Relaxed structures from a DFT study of interstitial H near the interface of SiO2 on the polar faces of 4H-SiC

They can include metastable forms and reference structures, such as a clean host or a free molecule. Learned potentials proposed many of the starting structures, and made any amorphous part.

A periodic cell (C182H17O126Si240, net moment 1 μB), relaxed in HSE06:
565
Lattice="10.6704 11.089 0 -11.524 11.089 0 -0.8096 0.6209 25.9901" pbc="T T T"
C 4.046 4.639 0.522
C 3.63 15.728 0.504
C 3.153 7.636 0.645
C 2.733 18.718 0.619
C 0.96 5.307 0.738
C -4.943 6.872 0.715
C 6.127 6.875 0.74
C -2.828 9.045 0.715
C 8.256 9.041 0.735
C -3.568 12.154 0.739
C -6.598 12.726 0.661
C 4.507 12.723 0.669
C 0.526 16.404 0.708
C 1.878 2.387 0.777
C -1.093 3.06 0.81
C -1.919 6.076 0.821
C 0.173 8.301 0.819
C -5.799 9.826 0.788
C 5.294 9.825 0.807
C -8.789 10.566 0.77
C 2.31 10.576 0.777
C -0.679 11.218 0.783
C 10.415 11.211 0.788
C 7.528 12.141 0.756
C 1.453 13.483 0.773
C -1.522 14.157 0.809
C -4.511 14.985 0.802
C 6.601 14.986 0.796
C -0.259 19.39 0.811
C -2.416 17.164 1.061
Si 2.739 5.86 1.188
Si -7.906 13.989 1.249
Si 3.196 13.994 1.242
Si 2.313 16.948 1.169
Si -6.229 8.093 1.335
Si -4.07 10.34 1.278
Si 7.019 10.338 1.305
Si -5.804 16.222 1.32
Si 5.304 16.227 1.303
Si 1.456 19.91 1.347
Si 0.599 3.586 1.402
Si -2.367 4.329 1.409
Si -3.248 7.334 1.361
Si 4.854 8.1 1.363
Si 1.882 8.833 1.36
Si -1.123 9.514 1.39
Si -7.072 11.048 1.372
Si 4.025 11.053 1.385
Si -10.072 11.756 1.397
Si 1.025 11.766 1.398
Si -4.939 13.27 1.369
Si 6.164 13.273 1.373
Si 0.168 14.685 1.39
Si -2.808 15.415 1.416
Si -0.694 17.678 1.41
Si -3.701 18.424 1.396
Si -1.55 20.597 1.397
Si -0.234 6.594 1.45
Si -1.9 12.469 1.511
Si 9.198 12.462 1.519
C 2.742 5.85 3.136
C 2.317 16.938 3.123
C -3.227 7.327 3.242
C -6.228 8.079 3.219
C 4.861 8.083 3.24
C 1.895 8.815 3.245
C -4.071 10.321 3.197
C 7.021 10.323 3.215
C -7.071 11.04 3.249
C -7.911 13.992 3.174
C 3.188 13.995 3.169
C -5.808 16.206 3.214
C 5.294 16.208 3.202
C 1.471 19.898 3.235
C 0.612 3.614 3.277
C -2.368 4.364 3.277
C -0.228 6.579 3.301
C -1.105 9.529 3.269
C 4.025 11.044 3.26
C -10.063 11.761 3.273
C 1.034 11.767 3.274
C -1.931 12.483 3.344
C 9.167 12.483 3.35
C -4.941 13.243 3.252
C 6.16 13.249 3.254
C 0.184 14.709 3.267
C -2.805 15.434 3.296
C -0.654 17.668 3.286
C -3.679 18.433 3.278
C -1.535 20.617 3.273
Si 2.334 4.131 3.831
Si 4.438 6.348 3.838
Si -4.514 8.579 3.837
Si 1.906 15.223 3.823
Si 4.012 17.437 3.824
Si 1.059 18.165 3.849
Si 0.204 1.9 3.932
Si -0.659 4.851 3.902
Si -3.667 5.603 3.861
Si 1.489 7.08 3.861
Si -1.523 7.812 3.896
Si 6.572 8.587 3.866
Si -7.5 9.311 3.868
Si 3.593 9.317 3.882
Si 0.609 10.036 3.89
Si -2.38 10.757 3.906
Si 8.717 10.756 3.913
Si -5.363 11.521 3.869
Si 5.734 11.529 3.878
Si -8.347 12.272 3.865
Si 2.749 12.278 3.867
Si -0.226 12.995 3.927
Si -3.237 13.72 3.911
Si 7.864 13.73 3.903
Si -6.223 14.48 3.856
Si 4.875 14.485 3.851
Si -1.091 15.942 3.895
Si -4.096 16.69 3.87
Si -1.953 18.896 3.895
Si 0.184 21.118 3.886
C 2.338 4.13 5.74
C -3.662 5.601 5.75
C 4.446 6.349 5.739
C -4.514 8.57 5.736
C 4.879 14.476 5.749
C 1.91 15.22 5.734
C 4.02 17.437 5.727
C 1.061 18.166 5.747
C 0.195 1.901 5.803
C -0.66 4.854 5.777
C 1.488 7.079 5.753
C -1.518 7.812 5.775
C 6.576 8.576 5.757
C -7.497 9.308 5.761
C 3.598 9.311 5.772
C 0.614 10.036 5.781
C -2.38 10.758 5.785
C 8.716 10.759 5.79
C -5.362 11.508 5.759
C 5.735 11.513 5.765
C -8.346 12.266 5.765
C 2.75 12.269 5.766
C -0.234 12.992 5.799
C -3.236 13.72 5.786
C 7.864 13.726 5.779
C -6.218 14.473 5.753
C -1.088 15.943 5.774
C -4.091 16.689 5.758
C -1.946 18.9 5.777
C 0.189 21.122 5.779
Si 0.635 3.633 6.385
Si -2.375 4.366 6.377
Si 2.756 5.848 6.389
Si -0.221 6.583 6.375
Si -3.239 7.333 6.363
Si -6.219 8.071 6.37
Si 4.874 8.073 6.383
Si 1.9 8.803 6.396
Si -1.093 9.536 6.403
Si -4.089 10.281 6.398
Si 7.007 10.285 6.408
Si -7.067 11.029 6.393
Si 4.029 11.033 6.398
Si -10.048 11.76 6.407
Si 1.048 11.764 6.407
Si -1.951 12.487 6.392
Si 9.146 12.488 6.391
Si -4.946 13.228 6.385
Si 6.152 13.233 6.383
Si -7.917 13.985 6.392
Si 3.179 13.988 6.389
Si 0.207 14.724 6.381
Si -2.803 15.453 6.377
Si -5.802 16.204 6.368
Si 5.296 16.206 6.361
Si 2.33 16.938 6.381
Si -0.648 17.671 6.371
Si -3.667 18.422 6.368
Si 1.475 19.889 6.389
Si -1.519 20.623 6.403
C -0.215 6.586 8.249
C -3.239 7.337 8.237
C -5.803 16.204 8.248
C 5.295 16.205 8.243
C -0.641 17.674 8.246
C -3.666 18.425 8.241
C 0.642 3.632 8.261
C -2.37 4.361 8.252
C 2.755 5.845 8.284
C -6.214 8.068 8.263
C 4.88 8.068 8.273
C -9.194 8.8 8.278
C 1.903 8.8 8.284
C -1.09 9.539 8.285
C -4.087 10.283 8.288
C 7.01 10.285 8.294
C -7.067 11.024 8.287
C 4.03 11.025 8.291
C -10.048 11.762 8.294
C 1.049 11.763 8.295
C -1.95 12.482 8.261
C 9.147 12.484 8.261
C -4.948 13.217 8.264
C 6.15 13.22 8.263
C -7.915 13.977 8.288
C 3.183 13.979 8.286
C 0.215 14.721 8.258
C -2.796 15.449 8.253
C 2.329 16.934 8.278
C -1.516 20.627 8.284
Si -1.938 6.119 8.825
Si -1.486 14.197 8.85
Si -4.536 14.949 8.837
Si 6.561 14.951 8.835
Si -2.364 17.207 8.824
Si -1.059 3.109 8.85
Si 1.049 5.349 8.913
Si -4.937 6.835 8.887
Si -7.911 7.568 8.914
Si 3.184 7.568 8.921
Si 0.194 8.304 8.904
Si -2.804 9.049 8.903
Si -5.792 9.787 8.921
Si 5.305 9.787 8.926
Si -8.769 10.524 8.915
Si 2.328 10.526 8.918
Si -11.764 11.269 8.909
Si -0.667 11.269 8.911
Si -3.653 12.009 8.918
Si 7.445 12.012 8.919
Si -6.645 12.743 8.942
Si 4.452 12.745 8.942
Si -9.617 13.493 8.926
Si 1.48 13.494 8.925
Si -7.494 15.7 8.92
Si 3.604 15.701 8.916
Si 0.623 16.438 8.91
Si -5.363 17.923 8.891
Si -0.231 19.392 8.9
Si -3.23 20.138 8.904
C -1.045 3.094 10.708
C -1.936 6.122 10.671
C -1.471 14.181 10.708
C -4.542 14.936 10.685
C 6.555 14.938 10.683
C -2.362 17.209 10.67
C 1.051 5.343 10.82
C -4.933 6.831 10.781
C -7.905 7.568 10.817
C 3.191 7.568 10.823
C 0.193 8.295 10.791
C -2.803 9.046 10.795
C -5.789 9.785 10.823
C 5.308 9.784 10.826
C -8.771 10.524 10.801
C 2.327 10.524 10.804
C -11.767 11.275 10.798
C -0.669 11.274 10.8
C -3.647 12.012 10.826
C 7.451 12.013 10.825
C -9.617 13.499 10.829
C 1.481 13.499 10.828
C -7.487 15.699 10.824
C 3.611 15.699 10.82
C 0.625 16.431 10.817
C -5.359 17.919 10.785
C -0.233 19.384 10.789
C -3.228 20.134 10.795
C -6.646 12.739 10.868
C 4.452 12.74 10.867
Si -2.366 4.355 11.089
Si -2.792 15.443 11.089
Si -5.327 5.094 11.384
Si -0.259 6.561 11.395
Si -3.217 7.299 11.384
Si -9.201 8.799 11.415
Si 1.896 8.799 11.418
Si -1.085 9.543 11.394
Si -4.078 10.28 11.438
Si 7.021 10.279 11.435
Si -10.053 11.765 11.405
Si 1.044 11.765 11.407
Si 6.178 13.254 11.448
Si -5.754 16.182 11.387
Si 2.337 16.933 11.449
Si -0.685 17.649 11.393
Si -3.642 18.387 11.384
Si -1.51 20.631 11.392
Si -1.511 1.426 11.453
Si 0.602 3.622 11.456
Si 2.763 5.843 11.454
Si -6.197 8.061 11.459
Si 4.9 8.06 11.463
Si -7.077 10.998 11.477
Si 4.021 10.999 11.48
Si -1.938 12.514 11.454
Si -4.92 13.253 11.45
Si -7.924 13.991 11.499
Si 3.173 13.991 11.498
Si 0.176 14.71 11.455
C -2.358 4.336 12.812
C -2.784 15.424 12.811
C -5.279 5.079 13.261
C -0.285 6.529 13.293
C -3.196 7.266 13.277
C -9.218 8.794 13.288
C 1.879 8.793 13.291
C -1.081 9.555 13.261
C -4.077 10.277 13.325
C 7.025 10.275 13.318
C -10.047 11.765 13.26
C 1.05 11.765 13.262
C -5.706 16.168 13.265
C -0.711 17.617 13.291
C -3.621 18.354 13.277
C -1.505 20.644 13.26
C -1.514 1.45 13.428
C 0.564 3.625 13.408
C 2.785 5.856 13.357
C -6.177 8.053 13.398
C 4.92 8.052 13.403
C -7.078 10.977 13.397
C 4.022 10.978 13.402
C -1.942 12.538 13.43
C -4.903 13.264 13.381
C 6.195 13.264 13.377
C 0.137 14.713 13.406
C 2.359 16.946 13.351
C -7.941 14.01 13.457
C 3.157 14.009 13.458
Si -0.904 4.79 13.841
Si -3.459 5.434 13.785
Si -1.502 7.811 13.839
Si -1.33 15.879 13.839
Si -3.885 16.522 13.786
Si -1.926 18.899 13.838
Si -2.741 2.879 13.87
Si -6.54 6.297 13.913
Si 4.556 6.295 13.919
Si 1.42 7.069 13.892
Si -10.477 10.044 13.879
Si 0.618 10.043 13.877
Si -2.369 10.77 13.928
Si 8.731 10.771 13.924
Si -3.168 13.968 13.87
Si 0.995 18.158 13.888
Si 0.226 1.871 13.989
Si 2.247 4.194 14.039
Si -4.433 8.523 13.954
Si 6.666 8.522 13.952
Si -7.54 9.212 14.027
Si 3.557 9.212 14.031
Si -5.356 11.514 13.961
Si 5.75 11.512 13.953
Si -8.361 12.235 13.953
Si 2.735 12.234 13.959
Si -0.202 12.96 13.99
Si -6.175 14.502 13.957
Si 4.923 14.502 13.953
Si 1.821 15.283 14.032
C -2.379 4.405 15.128
C -2.804 15.495 15.126
H 1.26 7.138 15.339
H 0.835 18.228 15.335
O -6.295 6.164 15.54
O 4.796 6.157 15.547
O -1.558 7.935 15.469
O -10.422 10.213 15.523
O 0.669 10.208 15.521
O -1.98 19.027 15.467
O 0.432 1.655 15.648
O -4.106 8.553 15.584
O 6.997 8.554 15.581
O -7.765 8.933 15.644
O 3.328 8.931 15.648
O -2.363 10.501 15.558
O 8.738 10.505 15.554
O -5.466 11.516 15.577
O 5.676 11.504 15.569
O -8.566 12.117 15.581
O 2.525 12.112 15.588
O 0.001 12.741 15.65
O -6.012 14.714 15.586
O 5.092 14.717 15.582
O 1.572 15.571 15.647
O 1.996 4.477 15.657
Si -2.611 8.99 16.12
Si -3.033 20.084 16.116
H -2.397 4.444 16.213
Si -9.987 11.632 16.209
Si 1.102 11.624 16.211
H -2.82 15.534 16.211
Si -6.337 15.999 16.514
Si 4.769 16.005 16.506
H -0.673 1.764 17.092
Si 2.403 5.126 17.092
O 2.443 6.74 17.083
Si -8.016 8.239 17.103
Si 3.079 8.234 17.105
Si -5.314 11.821 17.14
Si 5.839 11.795 17.131
H -1.126 12.821 17.077
Si 1.981 16.222 17.079
O 2.012 17.836 17.079
O -4.083 12.842 17.32
O 7.066 12.82 17.326
O -7.64 15.656 17.403
O 3.462 15.668 17.39
O -4.817 5.272 17.643
O -5.247 16.36 17.645
O -2.35 8.918 17.687
O -6.645 12.539 17.736
O 4.503 12.501 17.714
O -2.77 20.021 17.683
O -6.562 8.171 17.791
O 4.537 8.169 17.787
O 6.104 10.364 17.849
O -9.852 11.497 17.808
O 1.216 11.473 17.809
O -5.04 10.392 17.863
O -1.516 12.592 17.93
O -1.039 1.544 17.957
O -9.005 9.097 18.052
O 2.082 9.081 18.057
O 1.512 4.583 18.328
O 1.097 15.657 18.308
Si -2.916 13.226 18.366
Si 8.21 13.213 18.396
O -2.385 3.746 18.528
O -2.797 14.849 18.452
Si 5.591 9.04 18.629
Si -5.524 9.054 18.641
O -2.156 6.452 18.723
O -2.559 17.548 18.677
Si -2.711 7.964 18.935
Si -9.607 10.321 18.922
Si 1.478 10.305 18.927
Si -3.124 19.05 18.918
O -4.32 8.059 19.047
O -4.735 19.126 19.039
Si -6.968 13.299 19.133
Si 4.152 13.265 19.097
Si -5.225 5.015 19.232
O 2.583 13.618 19.162
Si -5.619 16.109 19.241
O -8.524 13.697 19.282
O 5.058 14.547 19.375
O -6.027 14.56 19.4
Si -2.797 16.132 19.439
Si -2.413 5.044 19.497
Si 1.507 14.728 19.586
O -0.358 21.11 19.616
Si 1.89 3.709 19.653
O 0.074 10.007 19.657
H -6.656 17.009 19.738
H 4.393 16.996 19.706
O 7.789 12.492 19.785
O -3.341 12.565 19.78
O -6.239 9.542 19.989
O 4.877 9.539 19.975
O -3.892 5.201 20.132
O 2.52 10.643 20.142
O 0.15 14.031 20.124
O -4.263 16.282 20.111
O 0.537 3.002 20.189
O -8.583 10.655 20.155
O -2.457 19.65 20.246
O -2.042 8.575 20.256
O -6.557 12.243 20.273
O 4.549 12.232 20.264
Si 4.067 10.748 20.648
O -1.68 15.891 20.57
O -1.331 4.816 20.668
Si -7.033 10.76 20.665
Si -1.007 9.676 20.809
O 2.138 15.612 20.815
Si -1.397 20.734 20.79
O 2.434 4.657 20.88
Si -0.873 14.65 21.227
Si -0.509 3.57 21.299
O 9.279 10.915 21.337
O -1.86 10.96 21.298
Si 8.28 12.197 21.289
Si -2.832 12.258 21.275
O 0.947 17.774 21.611
O -1.525 2.407 21.741
O -1.92 13.532 21.717
O 1.049 6.688 21.774
O -0.563 20.012 21.98
O -0.242 9.008 22.072
Si 1.37 16.27 22.084
Si 1.651 5.236 22.181
O -6.559 10.689 22.214
O 4.521 10.664 22.201
O 6.945 11.976 22.21
O -4.157 12.052 22.208
O 0.095 15.276 22.384
O 0.417 4.2 22.492
Si -0.011 18.636 22.596
Si 0.192 7.631 22.769
O -1.201 17.581 22.905
Si -5.46 11.545 23.06
Si 5.625 11.502 23.052
O -1.127 6.79 23.229
O 2.529 5.489 23.519
O 2.17 16.494 23.472
O 4.802 12.626 23.838
O -6.303 12.665 23.837
O 0.824 18.949 23.952
O -2.276 4.467 24.134
O 1.144 7.926 24.052
O -2.667 15.591 24.127
O -1.346 2.047 24.349
O -6.009 6.021 24.323
O -7.125 8.235 24.289
O 3.923 8.218 24.297
O -4.402 8.266 24.308
O -8.748 10.118 24.338
O 6.132 10.604 24.287
O -4.919 10.673 24.296
O -1.774 13.153 24.346
O -7.397 14.796 24.254
O 3.805 14.788 24.282
Si -1.764 16.961 24.276
O -6.469 17.102 24.344
O -4.849 19.311 24.346
O 2.363 10.137 24.355
O -2.378 10.403 24.364
O 8.685 10.405 24.374
O -11.112 11.263 24.354
O 0 11.297 24.353
O -8.897 12.674 24.384
O 2.217 12.698 24.39
H -3.553 18.337 24.432
Si -1.512 5.88 24.499
Si -7.858 16.262 24.631
Si 3.291 16.25 24.614
Si -5.763 7.537 24.84
Si -8.637 8.566 24.756
Si 2.421 8.585 24.789
Si -7.443 13.294 24.765
Si 3.683 13.287 24.774
O -2.669 18.185 24.803
Si 5.27 7.527 24.878
Si -3.775 9.696 24.851
Si 7.304 9.699 24.884
Si -9.61 11.33 24.919
Si 1.498 11.354 24.926
Si 9.624 11.647 24.92
Si -1.467 11.661 24.913
Si -2.311 3.131 25.08
Si -2.729 14.249 25.076
O -0.104 5.67 25.318
O -0.494 16.786 25.282
O -2.546 6.768 25.38
O 7.015 13.23 25.367
O -4.085 13.268 25.356
H 0.986 3.016 25.673
H -0.655 8.877 25.715
H -6.638 10.459 25.686
H 4.454 10.457 25.705
H 0.564 14.107 25.669
H -5.289 15.589 25.699
H 5.825 15.588 25.692
H -1.099 19.972 25.707
